Relaxed surfaces of WEu4O7 (P21)

Miller indices refer to the conventional cell with roughly a = 5.9 Å, b = 6.0 Å, c = 10.8 Å, beta = 106.0°. A slab's termination, or an adsorbate's site, needn't be the most stable one. Unless it was free, the lattice is the bulk crystal's, which may come from another functional.

A (001) slab (8 Eu, 14 O and 2 W atoms, net moment 55.9 μB), relaxed in RPBE:
24
Lattice="5.9207 0 0 0 6.1161 0 0 0 24.1785" pbc="T T F"
O 0.743 3.455 7.788
O 4.865 0.31 8.085
Eu 4.557 2.717 8.093
Eu 1.183 5.705 8.112
O 3.432 4.412 9.493
O 2.635 0.973 9.642
W 4.317 6.114 9.95
Eu 1.481 3.03 9.979
O 0.131 5.145 10.333
O 5.27 1.764 10.39
O 3.806 5.849 11.853
Eu 1.404 0.32 12.059
Eu 4.467 3.378 12.119
O 2.065 2.791 12.326
O 5.739 2.087 13.845
O 0.601 4.822 13.789
W 1.553 3.056 14.229
Eu 4.39 6.088 14.199
O 3.236 4.031 14.536
O 2.438 1.354 14.685
Eu 4.687 2.647 16.066
O 1.006 3.368 16.093
Eu 1.314 5.775 16.086
O 5.127 0.397 16.39

A (001) slab with H added as an adsorbate (8 Eu, 1 H, 14 O and 2 W atoms, net moment 56.9 μB), relaxed in RPBE with the first 14 atoms held:
25
Lattice="5.9207 0 0 0 6.1161 0 0 0 24.1785" pbc="T T F"
O 0.743 3.455 6.538
O 4.865 0.31 6.835
Eu 4.557 2.717 6.843
Eu 1.183 5.705 6.862
O 3.432 4.412 8.243
O 2.635 0.973 8.392
Eu 1.481 3.03 8.729
W 4.317 6.114 8.7
O 5.27 1.764 9.14
O 0.131 5.145 9.083
O 3.806 5.849 10.603
Eu 1.404 0.32 10.809
Eu 4.467 3.378 10.869
O 2.065 2.791 11.076
O 0.541 4.807 12.48
O 5.729 2.037 12.581
Eu 4.419 0.021 12.887
W 1.495 3.061 12.973
O 3.147 4.143 13.336
O 2.483 1.411 13.5
O 0.865 3.379 14.794
Eu 1.477 5.695 14.848
Eu 4.499 2.785 14.863
O 5.152 0.418 15.34
H 4.615 6.042 15.999

A (001) slab (16 Eu, 28 O and 4 W atoms, net moment 112 μB), relaxed in r2SCAN:
48
Lattice="5.8183 0 0 0 6.0196 0 0 0 34.2899" pbc="T T F"
O 0.755 3.372 7.789
O 4.773 0.275 8.081
Eu 4.465 2.67 8.09
Eu 1.2 5.612 8.109
O 3.368 4.327 9.491
O 2.584 0.962 9.618
W 4.243 6.018 9.926
Eu 1.457 2.987 9.965
O 5.21 1.717 10.35
O 0.119 5.028 10.311
O 3.71 5.775 11.793
Eu 1.331 0.335 11.994
Eu 4.426 3.371 12.007
O 2.09 2.738 12.264
O 5.665 1.958 13.633
O 0.424 4.651 13.609
Eu 4.313 0.015 14.073
W 1.444 3.012 14.085
O 3.018 4.109 14.455
O 2.412 1.386 14.629
Eu 4.359 2.679 15.9
O 0.879 3.26 16.002
Eu 1.376 5.685 15.994
O 4.986 0.368 16.317
O 3.651 3.378 17.973
O 1.94 0.251 18.288
Eu 1.443 2.675 18.296
Eu 4.279 5.689 18.39
O 0.407 4.395 19.661
O 5.619 1.099 19.834
W 1.375 0.002 20.205
Eu 4.325 3.025 20.217
O 2.395 1.641 20.681
O 2.972 4.968 20.657
O 0.729 5.748 22.026
Eu 4.211 0.361 22.283
Eu 1.488 3.345 22.296
O 4.927 2.765 22.497
O 3.427 4.727 23.94
O 2.7 2.019 23.978
Eu 1.362 5.997 24.325
W 4.394 3.008 24.364
O 0.234 3.971 24.672
O 5.269 1.317 24.799
Eu 1.619 2.602 26.181
O 3.865 3.285 26.209
Eu 4.172 5.68 26.2
O 2.064 0.363 26.501

A (100) slab (16 Eu, 28 O and 4 W atoms, net moment 112 μB), relaxed in r2SCAN:
48
Lattice="6.0196 0 0 0 10.6665 0 0 0 27.1575" pbc="T T F"
O 4.163 7.326 8.205
O 0.256 5.451 8.305
Eu 2.71 5.448 8.386
O 0.504 8.8 8.605
W 5.866 7.107 8.989
O 3.535 0.476 9.053
Eu 2.824 8.998 9.452
Eu 5.691 0.198 9.589
O 3.431 4.178 10.124
O 1.622 6.875 10.105
Eu 2.703 1.949 10.555
O 5.053 6.829 10.658
O 0.331 2.069 10.825
Eu 5.794 4.303 10.843
O 1.745 10.097 11.393
O 4.615 9.823 11.591
Eu 3.07 5.949 11.723
Eu 0.385 8.108 12.15
O 3.353 1.326 12.761
O 1.285 4.918 12.801
W 3.086 10.005 12.845
O 2.82 8.062 12.947
Eu 5.922 1.026 12.953
O 4.589 4.65 13.063
O 1.579 10.27 14.094
Eu 2.912 3.227 14.204
O 5.83 6.858 14.21
W 0.076 4.915 14.312
O 0.343 2.927 14.396
O 4.294 10.002 14.357
Eu 3.395 6.812 15.007
Eu 0.06 8.97 15.435
O 1.605 5.097 15.567
O 4.755 4.823 15.764
O 3.341 2.184 16.333
Eu 2.784 10.617 16.315
O 2.043 8.091 16.5
Eu 5.712 2.304 16.603
O 0.421 0.075 17.033
O 4.631 8.045 17.053
Eu 2.681 4.055 17.568
Eu 5.833 5.921 17.705
O 0.525 3.777 18.105
W 2.856 7.813 18.169
O 3.514 6.12 18.553
Eu 5.72 9.472 18.772
O 3.266 9.469 18.853
O 1.154 7.594 18.953

A (101) slab (24 Eu, 42 O and 6 W atoms, net moment 168 μB), relaxed in r2SCAN with the first 26 atoms held:
72
Lattice="6.0196 0 0 0 13.4844 0 0 0 29.1156" pbc="T T F"
Eu 3.02 1.518 12.154
Eu 0.01 6.557 12.537
O 1.091 0.382 12.865
Eu 2.671 11.626 13.132
O 4.383 13.347 13.235
O 1.953 5.351 13.301
Eu 0.347 3.172 13.374
O 0.237 11.305 13.481
O 4.646 4.97 13.729
Eu 2.669 7.914 13.784
O 2.745 2.846 14.12
W 0.001 13.128 14.303
O 0.352 7.831 14.507
O 3.362 9.95 14.609
W 3.011 4.652 14.812
O 5.755 1.45 14.995
Eu 5.679 9.866 15.331
O 1.637 12.811 15.387
O 3.247 6.475 15.634
Eu 3.357 1.124 15.742
O 4.963 12.43 15.815
O 1.373 4.434 15.881
Eu 5.68 6.154 15.983
O 4.101 3.914 16.251
Eu 3.02 11.223 16.578
Eu 0.01 2.779 16.961
Eu 3.152 5.323 7.652
O 1.224 4.277 8.515
Eu 2.672 2.024 8.878
O 4.352 3.779 8.874
O 0.268 1.769 9.094
Eu 0.485 7.113 9.103
O 2.041 9.153 9.051
Eu 2.585 11.521 9.413
O 2.879 6.623 9.518
O 4.801 8.667 9.579
W 0.03 3.518 9.788
O 3.34 0.194 10.127
O 0.564 11.748 10.245
W 3.13 8.402 10.353
O 5.821 5.297 10.575
Eu 5.684 0.24 10.809
O 1.672 3.126 10.951
Eu 3.378 4.957 11.284
O 3.317 10.182 11.271
O 4.988 2.792 11.351
O 1.399 8.085 11.41
Eu 5.838 9.983 11.394
O 3.97 7.465 11.871
O 0.961 10.315 17.245
Eu 2.828 7.798 17.722
O 4.409 9.696 17.706
O 1.978 1.504 17.765
O 0.307 7.599 17.844
Eu 0.369 12.823 17.832
O 4.682 1.17 18.165
Eu 2.674 4.057 18.307
O 2.811 12.484 18.54
W 0.12 9.378 18.762
O 3.574 6.033 18.871
O 0.33 4.102 18.988
W 3.04 0.778 19.328
O 1.791 9.113 19.537
O 5.889 11.158 19.598
Eu 5.595 6.26 19.703
O 3.278 2.527 20.022
Eu 3.495 10.668 20.012
O 5.051 8.628 20.064
O 1.342 0.518 20.241
Eu 5.681 2.273 20.237
O 4.234 0.019 20.6
Eu 0.142 12.458 21.464

A (010) slab (16 Eu, 28 O and 4 W atoms, net moment 112 μB), relaxed in r2SCAN with the first 21 atoms held:
48
Lattice="5.8183 0 0 -2.8791 10.2535 0 0 0 27.2173" pbc="T T F"
O 3.036 1.619 11.32
Eu 4.333 3.882 12.036
Eu 1.421 6.281 12.037
O 0.786 0.247 12.112
W 1.433 2.07 12.378
Eu -1.461 8.213 12.387
O 1.992 3.989 12.614
O -0.79 5.965 12.729
Eu 1.374 10.244 12.723
O -0.14 2.442 13.468
O 2.461 7.657 13.75
O 2.463 1.607 14.013
O -0.096 8.634 14.33
Eu 1.518 3.972 15.047
Eu -1.394 6.371 15.046
O 2.153 10.007 15.122
Eu 4.4 2.04 15.397
W 1.506 8.184 15.388
O 0.947 6.264 15.623
Eu 1.566 0.01 15.733
O 3.73 4.288 15.739
O 2.432 7.52 7.977
O 2.142 1.886 8.482
O -0.179 8.499 8.593
Eu -1.475 6.477 9.018
Eu 4.291 1.96 9.166
Eu 1.555 3.94 9.26
W 1.47 8.154 9.346
O 2.098 9.932 9.357
Eu 1.531 0.049 9.682
O 3.797 4.262 9.682
O 0.805 6.242 9.736
O 3.023 7.609 10.566
O 0.392 2.613 10.828
O 0.541 8.57 11.208
O 0.623 2.339 16.508
O 3.05 7.847 16.541
O 0.432 8.654 17.007
O 3.059 1.651 17.343
Eu 1.372 6.236 17.979
O 0.889 0.183 18.144
Eu 4.163 3.89 18.145
W 1.243 2.12 18.29
O -0.836 5.981 18.271
O 1.835 3.9 18.539
Eu -1.445 8.13 18.5
Eu 4.335 0.133 18.568
O -0.293 2.228 19.299

A (11-1) slab (24 Eu, 42 O and 6 W atoms, net moment 168 μB), relaxed in r2SCAN with the first 24 atoms held:
72
Lattice="8.3719 0 0 -2.0009 10.4604 0 0 0 27.2" pbc="T T F"
O 3.799 3.08 11.831
O 1.792 10.289 12.028
Eu 1.622 1.49 12.091
Eu 5.654 1.503 12.251
Eu -0.929 8.052 12.45
Eu 3.193 7.978 12.535
O 5.146 9.414 12.696
O 1.604 4.322 13.044
O 4.003 5.73 12.979
O 7.92 1.489 13.383
Eu -0.693 3.859 13.563
W 3.446 3.895 13.592
O -0.914 6.205 13.824
O 5.337 3.52 14.071
O -0.834 9.852 14.088
O 2.805 2.164 14.227
Eu 1.441 10.33 14.422
W 5.661 10.292 14.381
O 2.153 8.078 14.627
O 5.787 0.355 14.7
Eu 5.424 6.115 14.974
Eu 1.172 6.04 15.057
O 5.442 8.522 15.315
O 3.136 4.634 15.369
O 7.757 2.132 7.865
O 5.917 9.362 8.129
Eu 5.805 0.682 8.219
Eu 1.142 0.562 8.31
Eu -1.224 7.254 8.378
Eu 2.892 7.256 8.391
O 0.781 8.444 8.678
O -0.467 4.858 8.929
O 5.614 3.266 9.127
O 3.536 0.666 9.301
Eu 3.277 3.106 9.311
W 7.484 3.115 9.427
O 3.059 5.44 9.723
O 3.182 9.013 9.917
O 0.99 2.698 10.002
O 6.948 1.241 10.227
W 1.288 9.462 10.268
Eu 5.445 9.402 10.376
O 6.283 7.179 10.521
O -0.572 9.97 10.64
Eu 5.206 5.168 10.935
Eu 1.012 5.302 10.892
O 7.174 3.767 11.286
O 1.132 7.714 11.285
O -0.445 3.987 15.873
O 8.006 0.69 16.116
Eu 5.943 2.258 16.184
Eu 1.406 2.415 16.237
Eu -0.898 8.944 16.668
Eu 3.637 8.753 16.794
O -0.21 6.636 16.967
O 3.682 2.178 17.297
O 5.844 5.17 17.266
Eu 3.561 4.536 17.678
W -0.676 4.71 17.73
O 1.239 4.556 17.837
O 1.393 9.183 17.823
O 5.444 0.402 17.877
O 1.681 0.664 17.939
O 7.29 2.978 18.238
O 3.416 6.813 18.202
W 3.565 0.56 18.311
O 5.81 8.834 18.269
Eu 7.735 0.656 18.671
Eu 1.211 6.968 18.842
Eu 5.554 6.828 19.135
O -0.779 5.588 19.379
O 3.613 0.798 20.021
